Co3AgPd2Sb6 (R-3)

This crystal was derived from CoPdSb2 (P-3m1; itself a constructed crystal) by replacing 33.3% of the Pd by Ag in an ordered pattern.

How was it computed?
Our DFT code relaxed the cell in r2SCAN, with our DFT code's soft PAW datasets, plane waves to 500 eV, Gaussian smearing of 0.1 eV. A copy was also relaxed with the hybrid HSE06 (our DFT code) and PBEsol (our DFT code).

Computing times, on virtual CPUs of a shared AMD EPYC server
Method | k-points | One run
r2SCAN (our DFT code) | 5×5×5 | 83 s on 1 CPU
r2SCAN (VASP) | 5×5×5 | not given
PBEsol (our DFT code) | 5×5×5 | 47 s on 1 CPU
r2SCAN+rVV10 (our DFT code) | 5×5×5 | 80 s on 2 CPUs
HSE12 (our DFT code) | 5×5×5 | 70 s on 8 CPUs
HSE06 (our DFT code) | 5×5×5 | 68 s on 8 CPUs
PBEsol+DMFT (w2dynamics) | 6×6×6 | not given
One run is the wall time to compute the 12-atom cell from scratch, at fixed geometry with those k-points, plus any analysis of its bands, orbitals and charges, which differs between methods. DMFT's k-points and times are for primitive cells, which can have fewer atoms, and one run covers its bands and all the iterations of its loop.

The properties listed below are for a state with no moment on Co. HSE06 tends to make a metal's bands too wide and its moments too large, so a GGA is often nearer to measurement. The density of states is a broadened average over interpolated bands, and can be 20% or more from the value at the Fermi level itself. A review of the runs doubts the density of states from HSE06 (our DFT code) and HSE12 (our DFT code), as the run may have ended in a false, metastable or unconverged electronic or spin state.

What does the calculation predict?
Method | Formation energy (eV/atom) | Volume per atom (Å³) | Density of states within 0.4 eV of E_F (states/eV per atom)
r2SCAN | −0.129 | 18.91 | 0.59
HSE06 | −0.143 | 18.71 | 0.40
PBEsol | −0.225 | 18.46 | 0.62

It has no band gap in r2SCAN. It has none in HSE12 or HSE06 either. GAM in the program VASP disagrees on the formation energy, giving −0.001 eV/atom. Dynamical mean-field theory (PBEsol+DMFT in w2dynamics; U = 7.3 eV and J = 0.88 eV on Co d; U = 5.1 eV and J = 0.7 eV on Pd d; a static U of 2 eV on Sb p) describes the paramagnet at 600 K. Such results depend on U and J, and some true Mott insulators stay metals. The paramagnet is a Fermi liquid. It has a mass enhancement of 1.3 and no large unscreened d moment.

What is known of its stability?
At 0 K, PBEsol finds no imaginary vibration at the zone centre. Its r2SCAN energy of mixing from CoPdSb2 and CoAgSb2 in the P-3m1 structure is +9 meV/atom.

Where are the atoms?
The crystal is trigonal (R-3). Its primitive cell in POSCAR format:
Co3AgPd2Sb6
1.0
-2.0037 -3.4706 5.4382
4.0075 0 5.4382
-2.0037 3.4706 5.4382
Co Ag Pd Sb
3 1 2 6
Direct
0.0036 0.0036 0.0036
0.3297 0.3297 0.3297
0.6667 0.6667 0.6667
0.1667 0.1667 0.1667
0.4999 0.4999 0.4999
0.8334 0.8334 0.8334
0.7258 0.072 0.411
0.072 0.411 0.7258
0.411 0.7258 0.072
0.9223 0.6075 0.2614
0.2614 0.9223 0.6075
0.6075 0.2614 0.9223